Relaxed surfaces of SnGe7 (P-43m)

Miller indices refer to the conventional cell with roughly a = 5.9 Å. A slab's termination, or an adsorbate's site, needn't be the most stable one. Unless it was free, the lattice is the bulk crystal's, which may come from another functional.

A (211) slab (70 Ge and 10 Sn atoms), relaxed in r2SCAN+rVV10 with the first 24 atoms held:
80
Lattice="9.9981 0 0 0 16.3269 0 0 0 26.0629" pbc="T T F"
Ge 0 0 11.773
Sn 0 4.082 11.773
Ge 2.585 4.082 11.773
Ge 0 8.163 11.773
Sn 0 12.245 11.773
Ge 2.585 12.245 11.773
Ge 2.471 0 11.853
Ge 2.471 8.163 11.853
Ge 5.804 2.11 12.911
Ge 5.804 6.053 12.911
Ge 5.804 10.274 12.911
Ge 5.804 14.217 12.911
Ge 3.333 2.041 12.951
Ge 3.333 6.123 12.951
Ge 3.333 10.204 12.951
Ge 3.333 14.286 12.951
Sn 6.665 0 14.13
Ge 9.25 0 14.13
Ge 6.665 4.082 14.13
Sn 6.665 8.163 14.13
Ge 9.25 8.163 14.13
Ge 6.665 12.245 14.13
Ge 9.137 4.082 14.21
Ge 9.137 12.245 14.21
Ge 8.218 16.304 7.488
Ge 2.356 2.094 7.79
Ge 2.535 10.262 7.864
Ge 2.384 14.241 7.903
Ge 9.869 6.822 8.19
Ge 0.035 1.388 8.448
Ge 0.078 14.955 8.493
Ge 0.506 9.248 8.717
Ge 2.127 6.175 8.825
Ge 6.152 8.18 8.979
Sn 3.295 0.036 9.247
Ge 6.072 0.005 9.173
Ge 3.109 3.961 9.332
Ge 3.092 12.257 9.31
Sn 3.541 8.282 9.377
Ge 5.557 4.131 9.836
Ge 5.532 12.232 9.842
Ge 9.128 6.22 10.526
Ge 6.614 6.268 10.543
Ge 6.616 10.078 10.529
Ge 9.106 10.137 10.546
Ge 6.614 1.99 10.568
Ge 9.086 1.983 10.607
Ge 6.608 14.343 10.571
Ge 9.072 14.345 10.618
Ge 2.497 2.008 15.22
Ge 0.057 6.132 15.223
Ge 2.517 6.195 15.219
Ge 0.078 14.301 15.239
Ge 0.033 2.041 15.25
Ge 0.059 10.186 15.281
Ge 2.517 10.205 15.306
Ge 2.548 14.322 15.317
Ge 5.945 3.995 16.52
Sn 3.304 4.107 16.51
Ge 3.237 0.097 16.558
Ge 3.215 8.126 16.559
Ge 5.917 12.194 16.59
Ge 5.8 0.173 16.697
Ge 5.751 8.43 16.706
Sn 3.118 12.264 16.873
Ge 6.744 6.247 17.077
Ge 6.978 14.369 17.187
Ge 9.008 2.006 17.531
Ge 9.144 6.227 17.549
Ge 9.353 10.441 17.629
Ge 9.449 14.175 17.644
Ge 6.568 2.136 18.092
Ge 0.148 4.077 18.089
Ge 6.802 10.339 18.099
Sn 0.676 0.157 18.412
Sn 0.686 8.204 18.431
Ge 0.775 12.255 18.719
Ge 2.987 1.374 18.997
Ge 2.365 4.149 19.01
Ge 2.956 6.934 19.007
